Relaxed surfaces of La2Ru2Sn (C2/c)

Miller indices refer to the conventional cell with roughly a = 10.4 Å, b = 6.1 Å, c = 8.2 Å, beta = 106.0°. A slab's termination, or an adsorbate's site, needn't be the most stable one. Unless it was free, the lattice is the bulk crystal's, which may come from another functional.

A (11-1) slab with N added as an adsorbate (8 La, 1 N, 8 Ru and 4 Sn atoms), relaxed in RPBE with the first 11 atoms held:
21
Lattice="5.9574 0 0 1.1296 9.0086 0 0 0 23.6657" pbc="T T F"
Sn 1.316 0.241 6.612
La 2.479 5.975 6.842
La 4.247 1.503 7.484
Ru 1.596 2.791 7.541
Ru 4.283 7.817 8.165
Ru 6.795 7.695 8.277
La 5.556 4.861 8.931
Ru 2.786 3.883 9.353
La 1.438 1.043 9.918
Sn 2.681 6.572 10.079
Sn 4.406 2.436 11.086
La 5.546 8.008 11.26
Ru 4.282 5.201 11.79
La 1.677 3.944 12.278
Ru 0.167 1.13 12.848
Ru 2.692 1.18 12.874
Ru 5.376 6.144 13.735
La 2.448 7.116 13.961
N 0.937 5.162 14.216
La 5.024 3.03 14.365
Sn 5.436 8.766 14.547

A (11-1) slab with N added as an adsorbate (8 La, 1 N, 8 Ru and 4 Sn atoms), relaxed in RPBE with the first 11 atoms held:
21
Lattice="5.9574 0 0 1.1296 9.0086 0 0 0 23.6657" pbc="T T F"
Sn 1.316 0.241 6.612
La 2.479 5.975 6.842
La 4.247 1.503 7.484
Ru 1.596 2.791 7.541
Ru 4.283 7.817 8.165
Ru 6.795 7.695 8.277
La 5.556 4.861 8.931
Ru 2.786 3.883 9.353
La 1.438 1.043 9.918
Sn 2.681 6.572 10.079
Sn 4.406 2.436 11.086
La 5.632 7.916 11.288
Ru 4.271 5.098 11.723
La 1.476 4.229 12.416
Ru 0.327 1.266 12.784
Ru 2.785 1.258 13.032
N 3.613 5.17 13.648
Ru 5.426 6.229 13.778
La 2.777 7.448 13.789
La 4.49 3.142 14.432
Sn 5.765 8.807 14.529

A (11-1) slab (8 La, 8 Ru and 4 Sn atoms), relaxed in RPBE with the first 11 atoms held:
20
Lattice="5.9574 0 0 1.1296 9.0086 0 0 0 23.6657" pbc="T T F"
Sn 1.316 0.241 6.612
La 2.479 5.975 6.842
La 4.247 1.503 7.484
Ru 1.596 2.791 7.541
Ru 4.283 7.817 8.165
Ru 6.795 7.695 8.277
La 5.556 4.861 8.931
Ru 2.786 3.883 9.353
La 1.438 1.043 9.918
Sn 2.681 6.572 10.079
Sn 4.406 2.436 11.086
La 5.65 7.966 11.247
Ru 4.296 5.126 11.811
La 1.527 4.146 12.233
Ru 0.294 1.318 12.886
Ru 2.81 1.194 13.007
Ru 5.492 6.217 13.621
La 2.854 7.5 13.682
La 4.605 3.03 14.323
Sn 5.784 8.764 14.549
